Crystal record: Nb5W4Al (P4/mmm)

The starting structure is a guess, made by putting other elements into a known structure and scaling its cell.

r2SCAN: meta-GGA DFT (our DFT code), gave the structure
HSE06: hybrid DFT (our DFT code), at the r2SCAN geometry
PBEsol: plane-wave DFT (our DFT code), relaxed for itself
PET-MAD-S 1.6: machine-learned potential, relaxed for itself

Computing times, on virtual CPUs of a shared AMD EPYC server
Method | k-points | One run
r2SCAN (our DFT code) | 10×10×2 | 47 s on 1 CPU
r2SCAN (VASP) | 10×10×2 | not given
PBEsol (our DFT code) | 10×10×2 | 38 s on 1 CPU
r2SCAN+SOC (our DFT code) | 10×10×2 | 59 s on 2 CPUs
HSE06 (our DFT code) | 10×10×2 | 56 s on 6 CPUs
PET-MAD-S 1.6 | n/a | under 1 s on 1 CPU
One run is the wall time to compute the 10-atom cell from scratch, at fixed geometry with those k-points, plus any analysis of its bands, orbitals and charges, which differs between methods.

HSE06 tends to make a metal's bands too wide and its moments too large, so a GGA is often nearer to measurement. The density of states is a broadened average over interpolated bands, and can be 20% or more from the value at the Fermi level itself.

Property | r2SCAN | HSE06 | PBEsol | PET-MAD-S 1.6
Formation energy (eV/atom) | −0.088 | n/a | −0.079 | −0.060
Volume per atom (Å³) | 16.83 | n/a | 16.49 | 16.98
Bulk modulus (GPa) | n/a | n/a | 223 | 165
Density of states at E_F (states/eV per atom) | 0.45 | 0.37 | 0.47 | n/a
Shear modulus (GPa) | n/a | n/a | 87 | 61
Debye temperature from elasticity (K) | n/a | n/a | 347 | 292
Highest phonon at Γ (cm⁻¹) | n/a | n/a | 326 | 291

It has no band gap in r2SCAN, and the states at the Fermi level are mainly Nb d and W d. It has none in HSE06 either.

At 0 K, PBEsol finds no imaginary vibration at the zone centre.

The crystal is tetragonal (P4/mmm). Its primitive cell in fractional coordinates:
a, b, c = 3.272, 3.272, 15.717 Å; α, β, γ = 90°, 90°, 90°
Al 0.5 0.5 0.5
Nb 0 0 0
Nb 0 0 0.2026
Nb 0 0 0.7974
Nb 0 0 0.4011
Nb 0 0 0.5989
W 0.5 0.5 0.1021
W 0.5 0.5 0.8979
W 0.5 0.5 0.3067
W 0.5 0.5 0.6933